Relaxed structures from a DFT study of interstitial H in amorphous Ga-Zn oxide (Ga:Zn = 5:1)

They can include metastable forms and reference structures, such as a clean host or a free molecule. Learned potentials proposed many of the starting structures, and made any amorphous part.

A periodic cell (Ga60HO102Zn12, charge +1), relaxed in r2SCAN:
175
Lattice="12.7802 0 0 0 12.7802 0 0 0 12.7802" pbc="T T T"
O 9.978 12.541 0.072
O 0.709 2.718 0.234
Ga 9.282 10.756 0.211
O 0.285 9.939 0.393
O 10.981 4.577 0.547
Ga 0.61 8.11 0.471
Ga 4.946 8.428 0.506
O 5.748 12.619 0.513
O 3.02 1.445 0.564
Zn 8.254 7.416 0.611
Ga 1.195 11.465 0.653
Ga 11.782 2.896 0.827
O 6.556 4.092 0.777
O 4.539 6.654 0.845
O 9.467 9.074 0.932
Ga 3.948 12.705 0.856
O 2.681 4.753 0.954
O 8.381 1.56 1.101
O 12.064 7.334 1.54
O 2.11 7.8 1.472
Zn 2.242 2.982 1.551
Ga 5.786 5.527 1.606
O 8.23 11.651 1.764
Ga 7.502 2.949 1.919
Ga 9.615 0.285 1.968
O 11.135 1.565 2.011
Ga 3.101 6.167 2.043
Ga 10.51 8.218 2.139
Ga 6.671 12.766 2.094
Ga 11.453 5.585 2.188
O 5.151 9.22 2.182
O 1.096 12.43 2.208
O 9.726 6.506 2.255
O 7.127 6.614 2.257
O 12.401 3.942 2.459
O 10.896 11.709 2.508
O 3.859 12.204 2.606
O 6.277 1.748 2.699
Ga 12.254 0.144 2.852
O 8.682 3.964 2.914
O 4.55 5.214 2.919
Ga 1.861 8.412 3.212
Ga 4.413 10.55 3.254
Ga 8.384 5.768 3.434
Zn 6.246 8.079 3.41
O 2.119 2.41 3.46
Zn 7.925 10.687 3.543
Zn 2.436 0.342 3.571
O 9.059 1.003 3.644
Zn 10.005 2.696 3.647
O 6.281 11.742 3.61
O 2.31 6.648 3.676
O 2.698 9.935 3.714
O 10.583 8.958 3.837
Ga 0.211 3.009 3.938
O 7.88 8.869 3.97
O 11.675 6.097 4.078
O 0.409 8.876 4.176
Ga 10.825 10.809 4.152
O 12.548 1.259 4.274
Ga 5.664 1.891 4.441
O 4.682 3.38 4.715
Ga 5.094 5.307 4.684
O 12.365 11.544 4.736
O 6.935 5.106 4.812
O 5.132 7.23 4.764
Ga 11.97 7.76 4.891
Ga 2.842 3.276 5.013
O 11.197 3.44 4.976
O 9.259 11.277 4.96
O 4.544 0.555 5.058
O 1.1 4.236 5.08
O 9.012 6.59 5.07
O 4.968 10.122 5.053
Zn 1.28 10.513 5.067
Ga 8.63 0.377 5.321
Ga 9.067 8.477 5.331
Ga 2.053 6.279 5.442
O 1.875 12.537 5.416
O 7.201 1.899 5.467
Ga 12.16 5.069 5.59
Ga 5.565 11.829 5.58
Ga 4.418 8.525 5.835
Ga 0.038 0.249 5.896
O 3.458 5.127 5.931
O 0.368 6.655 6.105
O 2.673 7.936 6.178
Ga 7.961 5.683 6.262
O 10.798 8.312 6.254
O 7.259 12.193 6.269
O 9.91 1.091 6.457
Ga 3.224 0.406 6.57
O 2.884 2.284 6.569
O 12.776 1.944 6.819
Ga 11.025 2.697 6.751
O 8.162 9.171 6.872
Ga 7.157 2.871 6.977
O 0.906 10.049 7.023
O 8.517 4.154 7.106
O 4.499 11.966 7.194
O 11.521 4.519 7.258
Ga 7.99 10.957 7.385
O 11.864 12.265 7.386
O 5.038 8.502 7.536
O 5.677 3.899 7.569
Ga 3.843 4.363 7.623
Ga 1.512 8.41 7.55
O 7.195 6.641 7.653
Ga 1.393 2.221 8.002
O 2.018 0.435 8.098
Ga 11.106 8.099 8.059
Ga 10.373 0.335 8.218
Ga 6.861 8.52 8.159
Ga 12.459 10.768 8.213
O 7.719 2.085 8.534
O 10.475 2.284 8.542
O 2.33 3.819 8.469
O 6.59 10.48 8.531
O 0.085 7.815 8.572
O 9.157 11.7 8.622
Ga 6.251 5.386 8.669
O 4.458 5.809 8.696
O 10.24 6.686 8.83
O 10.984 9.756 8.833
Ga 11.432 5.283 8.928
Ga 5.084 11.498 8.914
Zn 8.911 3.626 9.048
Ga 4.276 7.638 9.018
O 2.51 8.007 9.107
O 3.42 10.924 9.646
Ga 2.026 12.155 9.592
O 8.335 8.755 9.744
O 5.33 0.346 9.771
O 0.476 2.607 9.781
O 0.231 5.431 9.772
O 5.924 7.901 9.841
O 0.574 11.037 9.819
Ga 6.778 1.441 9.903
O 7.497 4.989 9.936
O 11.194 0.409 9.989
Ga 9.499 10.335 9.965
Zn 8.722 6.822 10.074
Ga 1.152 7.053 10.101
Ga 11.464 2.323 10.154
Ga 1.585 4.178 10.157
O 10.511 4.231 10.197
O 2.54 0.682 10.757
Zn 4.095 1.834 10.753
O 5.82 2.693 10.871
O 2.367 5.844 10.896
Ga 6.844 9.194 10.985
O 7.966 0.655 11.057
Zn 12.558 9.789 11.138
O 5.606 10.629 11.063
O 2.881 3.324 11.259
Ga 3.789 10.368 11.383
O 10.789 10.615 11.379
O 5.226 5.266 11.519
H 5.399 6.219 11.458
O 0.319 7.964 11.45
O 8.186 10.608 11.492
Ga 6.771 4.093 11.574
Ga 11.39 12.433 11.626
Zn 6.754 12.058 11.716
O 8.513 3.417 11.82
Ga 9.837 4.744 11.927
O 8.98 6.35 11.921
O 10.896 2.112 11.969
O 3.734 8.693 11.967
Ga 1.558 1.416 12.095
Ga 3.422 4.938 12.056
Ga 9.065 1.611 12.159
O 0.315 12.691 12.295
O 6.681 8.29 12.594
O 2.954 11.383 12.743

A periodic cell (Ga60HO102Zn12, charge +1), relaxed in HSE06:
175
Lattice="12.7802 0 0 0 12.7802 0 0 0 12.7802" pbc="T T T"
O 9.983 12.536 0.076
O 0.706 2.699 0.236
Ga 9.291 10.759 0.22
O 0.306 9.921 0.376
O 10.981 4.571 0.541
Ga 0.599 8.091 0.459
Ga 4.969 8.44 0.513
O 5.748 12.632 0.544
O 3.017 1.43 0.576
Zn 8.269 7.425 0.598
Ga 1.199 11.451 0.645
Ga 11.782 2.895 0.82
O 6.57 4.105 0.782
O 2.7 4.752 0.949
O 4.554 6.681 0.877
O 9.48 9.083 0.944
Ga 3.95 12.699 0.875
O 8.402 1.583 1.104
Zn 2.245 2.982 1.545
O 12.054 7.328 1.536
O 2.081 7.768 1.473
Ga 5.792 5.535 1.609
O 8.227 11.669 1.765
Ga 7.503 2.955 1.92
Ga 9.611 0.292 1.971
O 11.141 1.559 1.997
Ga 3.111 6.165 2.039
Ga 10.51 8.213 2.148
Ga 6.669 12.774 2.122
Ga 11.447 5.58 2.183
O 5.167 9.239 2.183
O 1.085 12.407 2.201
O 9.727 6.505 2.257
O 7.132 6.617 2.26
O 12.387 3.935 2.457
O 10.891 11.716 2.515
O 3.853 12.184 2.618
O 6.289 1.76 2.714
Ga 12.249 0.149 2.826
O 8.668 3.971 2.928
O 4.556 5.207 2.913
Ga 1.836 8.384 3.204
Ga 4.377 10.526 3.254
Ga 8.382 5.776 3.435
Zn 6.25 8.083 3.411
O 2.113 2.403 3.45
Zn 2.417 0.336 3.565
O 9.056 1.007 3.649
Zn 7.929 10.697 3.55
O 6.298 11.764 3.635
Zn 9.987 2.704 3.657
O 2.323 6.639 3.679
O 2.674 9.903 3.7
O 10.58 8.96 3.838
Ga 0.206 2.992 3.926
O 7.873 8.883 3.991
O 11.656 6.079 4.077
O 0.399 8.841 4.184
Ga 10.825 10.809 4.15
O 12.557 1.239 4.258
Ga 5.66 1.908 4.451
O 4.661 3.388 4.717
Ga 5.081 5.312 4.678
O 12.36 11.524 4.749
O 6.917 5.12 4.819
O 5.117 7.236 4.756
Ga 11.957 7.734 4.897
Ga 2.826 3.264 5.01
O 11.205 3.417 4.975
O 4.942 10.134 5.044
O 9.266 11.286 4.954
O 4.548 0.565 5.056
O 1.095 4.212 5.066
O 8.99 6.597 5.072
Zn 1.265 10.491 5.062
Ga 8.632 0.374 5.323
Ga 9.059 8.48 5.342
Ga 2.055 6.295 5.447
O 1.871 12.518 5.409
O 7.184 1.903 5.489
Ga 12.167 5.045 5.577
Ga 5.57 11.839 5.559
Ga 4.416 8.531 5.828
Ga 0.04 0.233 5.883
O 3.448 5.137 5.94
O 0.362 6.624 6.088
O 2.673 7.942 6.193
Ga 7.943 5.69 6.262
O 10.792 8.297 6.254
O 7.264 12.187 6.267
O 9.904 1.087 6.463
O 2.852 2.255 6.543
Ga 3.218 0.393 6.554
O 12.776 1.922 6.811
Ga 11.037 2.679 6.751
O 8.159 9.184 6.88
Ga 7.146 2.879 6.993
O 0.918 10.06 7.034
O 8.487 4.172 7.121
O 11.511 4.505 7.244
O 4.502 11.966 7.175
Ga 7.984 10.966 7.399
O 11.866 12.263 7.386
O 5.043 8.506 7.524
O 5.671 3.916 7.577
Ga 3.85 4.404 7.63
Ga 1.542 8.443 7.575
O 7.195 6.652 7.658
Ga 1.403 2.207 7.979
O 2.031 0.427 8.097
Ga 11.129 8.098 8.053
Ga 10.38 0.328 8.216
Ga 6.859 8.534 8.159
Ga 12.464 10.774 8.214
O 10.473 2.272 8.539
O 2.364 3.79 8.463
O 6.582 10.493 8.536
O 7.701 2.105 8.552
O 0.109 7.815 8.554
O 9.168 11.692 8.624
Ga 6.262 5.394 8.669
O 4.473 5.829 8.709
O 10.267 6.69 8.83
O 11 9.75 8.831
Ga 11.435 5.27 8.912
Ga 5.082 11.524 8.895
Ga 4.289 7.656 9.012
Zn 8.906 3.63 9.052
O 2.525 8.014 9.123
Ga 2.033 12.152 9.59
O 5.317 0.375 9.736
O 0.466 2.616 9.737
O 0.242 5.425 9.73
O 3.439 10.938 9.656
O 5.926 7.94 9.834
O 8.343 8.773 9.75
O 0.59 11.029 9.811
Ga 6.77 1.447 9.919
O 11.2 0.405 9.99
O 7.482 5.003 9.954
Ga 9.512 10.334 9.967
Ga 11.468 2.313 10.142
Ga 1.582 4.164 10.127
Zn 8.752 6.844 10.075
Ga 1.154 7.041 10.091
O 10.513 4.231 10.186
Zn 4.081 1.834 10.722
O 2.521 0.68 10.757
O 5.813 2.693 10.886
O 2.353 5.822 10.883
Ga 6.85 9.216 10.985
O 7.954 0.669 11.075
Zn 12.565 9.781 11.131
O 5.624 10.654 11.088
O 2.862 3.31 11.247
O 0.318 7.947 11.439
Ga 3.813 10.386 11.39
O 10.798 10.617 11.372
H 5.369 6.208 11.485
O 8.202 10.612 11.504
Ga 6.763 4.093 11.577
O 5.206 5.26 11.556
Ga 11.387 12.432 11.627
O 8.512 3.427 11.813
Zn 6.777 12.059 11.763
Ga 9.843 4.743 11.916
O 9.014 6.36 11.915
O 10.892 2.117 11.955
Ga 3.4 4.911 12.04
O 3.755 8.723 11.989
Ga 1.562 1.391 12.116
Ga 9.065 1.628 12.16
O 0.311 12.678 12.3
O 6.694 8.3 12.587
O 2.959 11.395 12.742

A periodic cell (Ga60HO102Zn12, charge -1), relaxed in r2SCAN:
175
Lattice="12.7802 0 0 0 12.7802 0 0 0 12.7802" pbc="T T T"
O 0.522 9.973 0.138
O 9.943 12.597 0.115
O 0.75 2.765 0.15
Ga 9.276 10.833 0.237
Ga 0.804 8.166 0.322
Ga 5.126 8.285 0.367
O 5.812 12.655 0.442
O 3.041 1.413 0.548
Zn 8.546 7.5 0.536
O 6.429 4.057 0.635
O 10.969 4.484 0.586
Ga 1.288 11.493 0.608
O 4.689 6.503 0.656
Ga 11.823 2.819 0.809
Ga 4.029 12.694 0.792
O 2.872 4.715 0.887
O 9.648 9.191 0.961
O 8.407 1.697 1.178
O 2.267 7.716 1.315
Zn 2.279 3.012 1.52
Ga 5.922 5.497 1.628
O 8.223 11.688 1.782
O 11.242 1.419 1.912
Ga 7.188 2.879 1.905
O 12.527 7.952 1.867
Ga 9.599 0.366 2.032
Ga 3.179 6.167 1.983
O 9.951 6.76 2.113
O 5.094 9.058 2.076
Ga 6.578 12.652 2.109
Ga 10.78 8.433 2.175
O 1.147 12.38 2.192
O 7.24 6.593 2.313
Ga 11.089 5.155 2.443
O 12.414 3.808 2.474
O 3.958 12.032 2.512
O 6.002 1.589 2.591
O 10.834 11.684 2.589
Ga 12.274 0.058 2.789
O 4.66 5.435 2.958
Ga 1.391 8.22 2.994
Ga 4.038 10.25 3.031
H 7.173 3.835 3.134
O 9.443 4.419 3.058
O 2.302 9.821 3.32
O 2.083 2.295 3.377
Ga 8.682 6.07 3.363
Zn 6.24 8.066 3.406
Zn 2.551 0.273 3.544
Zn 8.008 10.707 3.535
O 2.192 6.578 3.576
O 9.027 1.049 3.736
O 6.54 11.926 3.797
Ga 0.163 2.827 3.922
Zn 9.7 2.785 3.972
O 7.859 8.905 3.96
O 10.582 8.962 3.955
O 11.523 5.982 4.18
O 12.49 1.105 4.276
Ga 10.788 10.821 4.265
Ga 5.575 1.863 4.384
O 4.542 3.356 4.543
O 0.462 8.635 4.522
Ga 5.015 5.288 4.776
O 4.722 10.128 4.787
O 12.393 11.393 4.773
O 4.431 0.501 4.934
O 5.248 7.223 4.862
Ga 2.757 3.218 4.968
O 1.037 4.029 5.05
Ga 11.88 7.614 5.044
Zn 1.285 10.362 5.048
O 11.19 3.326 5.08
O 8.732 6.677 5.114
O 9.223 11.26 5.062
Ga 8.468 0.372 5.406
Ga 2.043 6.424 5.398
Ga 8.989 8.555 5.406
Ga 5.519 11.762 5.414
O 1.872 12.401 5.361
O 7.06 1.913 5.49
O 6.602 4.768 5.517
Ga 12.209 4.905 5.644
Ga 4.478 8.559 5.847
Ga 0.044 0.125 5.875
O 3.376 5.15 5.906
O 0.36 6.46 6.118
O 2.728 7.962 6.212
Ga 7.842 5.769 6.447
O 10.711 8.205 6.37
O 7.158 12.13 6.375
Ga 3.193 0.324 6.496
O 9.859 1.01 6.486
O 2.785 2.163 6.465
O 12.741 1.796 6.843
Ga 11.014 2.601 6.82
Ga 6.968 3.186 6.858
O 8.067 9.158 6.923
O 8.601 4.212 7.068
O 1.064 10.104 7.099
O 4.505 11.917 7.075
O 11.671 4.378 7.378
O 5.03 9.035 7.447
O 11.837 12.159 7.352
Ga 7.957 10.918 7.479
Ga 3.81 4.65 7.697
Ga 1.784 8.545 7.698
Ga 1.431 2.18 7.89
O 5.531 3.972 7.916
O 7.118 6.69 7.865
O 2.066 0.391 8.08
Ga 11.256 8.048 8.129
Ga 10.382 0.255 8.218
Ga 6.613 8.515 8.162
Ga 12.573 10.785 8.252
O 7.596 2.184 8.354
O 2.321 3.823 8.386
O 0.271 7.708 8.476
O 10.391 2.219 8.576
O 4.341 6.16 8.633
O 9.239 11.593 8.634
Ga 5.127 11.441 8.742
O 6.698 10.468 8.797
O 10.44 6.631 8.927
Zn 8.878 3.624 8.95
Ga 11.597 5.21 9.012
O 11.191 9.685 8.973
Ga 6.055 5.526 9.08
O 2.552 8.272 9.341
Ga 2.136 12.19 9.61
O 0.479 2.543 9.699
O 3.541 10.978 9.662
O 5.51 0.168 9.781
Ga 6.826 1.438 9.765
O 0.697 11.073 9.839
O 11.289 0.363 9.948
O 7.657 4.986 9.893
O 0.409 5.398 9.942
O 5.899 7.968 9.9
O 8.497 8.718 9.871
Zn 8.778 6.771 10.011
Ga 9.584 10.293 10.026
Ga 11.457 2.286 10.129
Ga 1.598 4.01 10.099
Ga 1.211 7.101 10.103
Ga 4.068 7.451 10.073
O 10.65 4.157 10.238
O 2.602 0.796 10.727
Zn 4.141 1.943 10.815
O 5.9 2.567 10.907
O 2.756 6.284 10.938
O 8.055 0.71 10.962
Ga 6.978 9.201 10.991
O 5.349 5.266 11.065
Zn 12.548 9.806 11.051
O 2.956 3.508 11.195
O 0.2 7.899 11.411
Ga 3.892 10.349 11.358
O 5.689 10.513 11.421
O 10.846 10.696 11.418
Ga 6.77 4.109 11.491
O 8.248 10.671 11.489
Zn 6.748 12.12 11.538
Ga 11.367 12.536 11.665
O 8.532 3.442 11.819
O 3.884 8.577 11.784
Ga 9.891 4.716 11.911
O 9.184 6.377 11.884
O 10.923 2.013 11.95
Ga 3.701 5.081 11.987
Ga 1.568 1.381 12.11
Ga 9.024 1.653 12.19
O 0.34 12.724 12.302
O 6.894 8.268 12.622
O 3.033 11.376 12.671

A periodic cell (Ga60HO102Zn12, charge -1), relaxed in HSE06:
175
Lattice="12.7802 0 0 0 12.7802 0 0 0 12.7802" pbc="T T T"
O 0.542 9.962 0.119
O 9.958 12.589 0.117
O 0.748 2.745 0.157
Ga 9.271 10.84 0.244
Ga 0.794 8.157 0.319
Ga 5.137 8.29 0.379
O 3.048 1.407 0.537
Zn 8.566 7.519 0.513
O 5.805 12.639 0.462
O 6.431 4.059 0.646
O 10.973 4.491 0.585
Ga 1.289 11.481 0.598
O 4.697 6.52 0.683
Ga 11.821 2.828 0.805
Ga 4.026 12.687 0.808
O 2.888 4.718 0.881
O 9.66 9.203 0.965
O 8.41 1.697 1.177
O 2.248 7.696 1.313
Zn 2.288 3.012 1.505
Ga 5.918 5.495 1.639
O 8.233 11.698 1.786
O 11.237 1.425 1.901
Ga 7.187 2.874 1.902
O 12.522 7.968 1.863
Ga 9.599 0.373 2.034
Ga 3.183 6.166 1.981
O 9.952 6.765 2.12
O 5.097 9.073 2.079
Ga 6.589 12.65 2.115
Ga 10.778 8.435 2.183
O 1.13 12.366 2.178
O 7.233 6.585 2.327
Ga 11.082 5.152 2.446
O 12.4 3.803 2.477
O 3.923 12.024 2.518
O 6.018 1.583 2.606
O 10.839 11.7 2.601
Ga 12.268 0.076 2.764
O 4.652 5.416 2.958
Ga 1.391 8.21 2.989
Ga 4.036 10.25 3.043
H 7.189 3.829 3.139
O 9.44 4.428 3.062
O 2.306 9.8 3.327
O 2.078 2.293 3.367
Ga 8.681 6.076 3.361
Zn 6.245 8.069 3.407
Zn 2.521 0.265 3.542
O 2.197 6.576 3.575
Zn 8.011 10.711 3.55
O 9.02 1.059 3.737
O 6.511 11.89 3.776
Ga 0.161 2.822 3.917
Zn 9.689 2.8 3.988
O 7.864 8.907 3.973
O 10.581 8.972 3.955
O 11.521 5.973 4.182
O 12.505 1.094 4.262
Ga 10.794 10.825 4.264
Ga 5.576 1.867 4.393
O 4.532 3.35 4.543
O 0.455 8.617 4.511
Ga 5.004 5.287 4.774
O 5.231 7.223 4.848
O 4.71 10.128 4.799
O 12.388 11.38 4.808
O 4.445 0.5 4.943
Ga 2.752 3.201 4.958
O 1.039 4.018 5.04
Ga 11.882 7.598 5.045
Zn 1.274 10.344 5.049
O 11.195 3.314 5.084
O 8.719 6.672 5.115
O 9.233 11.279 5.051
Ga 8.483 0.373 5.409
Ga 2.048 6.426 5.394
Ga 8.989 8.543 5.411
Ga 5.519 11.76 5.413
O 1.874 12.398 5.363
O 7.054 1.916 5.504
O 6.584 4.771 5.519
Ga 12.216 4.894 5.639
Ga 4.472 8.553 5.841
Ga 0.049 0.12 5.87
O 3.376 5.155 5.912
O 0.364 6.447 6.105
O 2.724 7.96 6.214
Ga 7.821 5.77 6.443
O 10.713 8.186 6.363
O 7.169 12.12 6.353
Ga 3.199 0.317 6.491
O 9.862 1.011 6.493
O 2.784 2.152 6.454
O 12.752 1.792 6.829
Ga 11.033 2.593 6.824
Ga 6.962 3.188 6.868
O 8.075 9.16 6.924
O 8.58 4.221 7.069
O 1.062 10.093 7.104
O 4.516 11.926 7.081
O 11.672 4.377 7.372
O 5.032 9.011 7.437
O 11.851 12.175 7.369
Ga 7.956 10.918 7.474
Ga 3.812 4.654 7.697
Ga 1.787 8.541 7.701
Ga 1.439 2.17 7.877
O 5.53 3.982 7.916
O 7.11 6.692 7.863
O 2.081 0.393 8.079
Ga 11.267 8.044 8.121
Ga 10.385 0.254 8.221
Ga 6.609 8.516 8.16
Ga 12.574 10.784 8.247
O 7.585 2.198 8.371
O 2.335 3.802 8.382
O 0.278 7.7 8.471
O 10.396 2.218 8.571
O 9.241 11.589 8.628
O 4.338 6.148 8.655
O 6.689 10.47 8.776
Ga 5.13 11.458 8.751
Zn 8.873 3.633 8.944
O 10.455 6.63 8.921
Ga 11.603 5.206 9.007
O 11.192 9.682 8.952
Ga 6.057 5.529 9.079
O 2.554 8.267 9.339
Ga 2.136 12.195 9.609
O 0.463 2.545 9.676
O 3.547 10.994 9.672
O 5.521 0.174 9.786
Ga 6.821 1.451 9.781
O 0.698 11.078 9.828
O 7.647 4.995 9.903
O 0.422 5.393 9.924
O 5.899 7.975 9.899
O 8.496 8.727 9.878
O 11.268 0.372 9.96
Zn 8.796 6.78 10.011
Ga 9.585 10.293 10.022
Ga 11.45 2.287 10.128
Ga 1.587 3.991 10.079
Ga 1.216 7.097 10.103
Ga 4.071 7.459 10.079
O 10.651 4.162 10.232
O 2.582 0.809 10.722
Zn 4.122 1.963 10.827
O 5.89 2.577 10.913
O 8.048 0.731 10.98
O 2.761 6.311 10.953
Ga 6.976 9.207 10.99
Zn 12.557 9.8 11.042
O 5.344 5.269 11.085
O 2.94 3.525 11.186
O 0.202 7.889 11.407
Ga 3.905 10.36 11.361
O 5.698 10.524 11.401
O 10.852 10.689 11.399
Ga 6.762 4.114 11.499
O 8.255 10.677 11.494
Zn 6.752 12.129 11.549
Ga 11.364 12.517 11.66
O 8.528 3.458 11.83
O 3.908 8.594 11.791
Ga 9.897 4.717 11.909
O 9.208 6.382 11.878
O 10.913 2.035 11.95
Ga 3.69 5.086 11.978
Ga 1.562 1.36 12.124
Ga 9.028 1.671 12.194
O 0.334 12.711 12.301
O 6.9 8.281 12.621
O 3.034 11.384 12.666

A periodic cell (Ga60HO102Zn12, charge +1), relaxed in r2SCAN:
175
Lattice="12.7802 0 0 0 12.7802 0 0 0 12.7802" pbc="T T T"
O 9.965 12.521 0.089
O 0.743 2.671 0.24
Ga 9.22 10.755 0.234
O 3.144 1.491 0.432
Ga 0.522 8.037 0.417
Ga 5.014 8.632 0.361
O 0.272 9.879 0.386
O 5.802 12.763 0.546
O 10.941 4.498 0.577
Zn 8.403 7.257 0.663
Ga 1.21 11.358 0.71
O 6.819 4.113 0.817
Ga 11.802 2.845 0.854
O 2.658 4.884 0.851
O 9.421 9.05 0.934
Ga 4.01 12.709 0.855
O 8.442 1.575 1.164
O 4.594 7.043 1.168
Ga 5.757 5.56 1.32
O 2.026 7.781 1.4
Zn 2.312 3.088 1.477
O 12.016 7.297 1.544
O 8.235 11.64 1.763
Ga 9.663 0.266 1.999
O 11.213 1.473 1.997
Ga 7.596 2.987 2.009
Ga 3.143 6.223 2.022
O 5.322 9.511 1.979
Ga 6.751 0.097 2.121
Ga 11.398 5.533 2.212
O 9.693 6.508 2.245
O 7.122 6.596 2.167
Ga 10.492 8.223 2.151
O 1.159 12.43 2.188
O 12.402 3.91 2.451
O 10.913 11.649 2.509
O 3.93 12.239 2.609
O 6.298 1.854 2.719
O 4.581 5.096 2.727
Ga 12.294 0.069 2.865
O 8.766 3.983 3.024
Ga 1.7 8.338 3.13
Ga 4.231 10.491 3.107
Zn 6.204 8.09 3.195
O 2.174 2.433 3.366
Ga 8.329 5.79 3.435
O 2.544 9.905 3.499
Zn 7.906 10.672 3.521
Zn 2.482 0.388 3.581
O 2.266 6.617 3.629
O 9.112 0.96 3.698
Zn 9.963 2.664 3.808
O 6.602 12.082 3.798
Ga 0.255 2.957 3.886
O 10.525 8.925 3.855
O 7.774 8.875 3.993
O 11.595 6.022 4.085
O 0.336 8.818 4.2
Ga 10.804 10.772 4.167
O 12.625 1.219 4.256
Ga 5.664 1.923 4.449
Ga 5.08 5.324 4.505
O 5.04 7.263 4.546
O 4.675 3.424 4.729
O 12.366 11.515 4.697
O 6.906 5.138 4.757
O 4.893 10.219 4.834
Ga 11.895 7.686 4.913
O 4.516 0.578 5.013
Ga 2.84 3.308 4.987
O 11.203 3.388 5.046
Zn 1.264 10.45 5.041
O 9.246 11.202 4.989
O 1.092 4.157 5.051
O 8.959 6.621 5.08
Ga 8.569 0.277 5.35
Ga 2.057 6.361 5.428
Ga 8.981 8.505 5.364
O 1.884 12.454 5.38
O 7.158 1.864 5.539
Ga 5.614 11.856 5.471
Ga 12.187 4.989 5.595
Ga 4.453 8.572 5.7
Ga 0.046 0.195 5.877
O 3.434 5.188 5.918
O 0.34 6.585 6.04
O 2.671 8.023 6.08
Ga 7.919 5.658 6.242
O 10.763 8.304 6.283
O 7.239 12.118 6.419
Ga 3.226 0.371 6.504
O 9.879 1.021 6.474
O 2.786 2.207 6.454
O 12.735 1.851 6.83
Ga 11.013 2.646 6.801
O 8.061 9.143 6.931
Ga 7.1 2.885 7.025
O 1.004 10.094 7.036
O 8.482 4.155 7.129
O 4.558 11.992 7.135
O 11.636 4.448 7.326
O 4.999 8.847 7.352
O 11.866 12.196 7.361
Ga 7.944 10.882 7.548
O 5.641 3.973 7.58
O 7.111 6.626 7.6
Ga 1.742 8.525 7.601
Ga 3.845 4.559 7.653
Ga 1.426 2.198 7.876
Ga 11.244 8.062 8.048
Ga 6.603 8.427 8.015
O 2.082 0.422 8.079
Ga 10.38 0.265 8.205
Ga 12.551 10.774 8.233
O 2.33 3.827 8.371
O 0.249 7.722 8.451
O 7.614 2.127 8.603
O 10.403 2.227 8.566
Ga 6.234 5.428 8.716
O 9.226 11.6 8.66
O 4.463 5.884 8.835
Ga 5.107 11.527 8.806
O 10.413 6.66 8.887
O 11.163 9.687 8.915
O 6.617 10.429 8.869
Ga 11.581 5.242 8.982
Zn 8.877 3.613 9.12
O 2.584 8.186 9.192
Ga 2.087 12.215 9.606
O 0.447 2.564 9.659
O 3.519 11.006 9.682
O 5.902 7.956 9.805
O 8.497 8.724 9.808
O 0.683 11.042 9.833
O 0.39 5.421 9.921
O 5.495 0.107 10.006
O 11.255 0.349 9.972
Ga 6.74 1.444 9.998
O 7.466 5.026 9.986
Ga 4.081 7.44 9.994
Ga 9.614 10.263 9.996
Ga 11.452 2.267 10.132
Ga 1.559 4.014 10.057
Zn 8.86 6.839 10.081
Ga 1.211 7.125 10.061
O 10.61 4.191 10.2
O 2.507 0.781 10.769
Ga 6.914 9.322 10.755
O 2.771 6.305 10.873
O 5.76 2.699 10.95
O 7.976 0.653 11.096
Zn 12.58 9.8 11.107
Zn 4.035 1.931 11.166
O 2.895 3.551 11.188
O 0.251 7.937 11.394
Ga 3.798 10.379 11.368
O 10.822 10.601 11.417
O 8.188 10.628 11.471
Ga 6.748 4.118 11.641
Ga 11.363 12.429 11.649
O 8.533 3.358 11.671
O 3.789 8.589 11.713
O 5.619 10.389 11.708
Zn 6.695 12.062 11.709
Ga 9.862 4.663 11.905
O 9.069 6.295 11.908
H 6.438 7.201 11.916
O 10.933 2.044 11.968
Ga 3.516 5.085 12.002
O 5.354 5.385 12.062
Ga 1.491 1.257 12.201
Ga 9.068 1.593 12.19
O 0.31 12.583 12.338
O 6.731 8.018 12.371
O 2.982 11.34 12.778
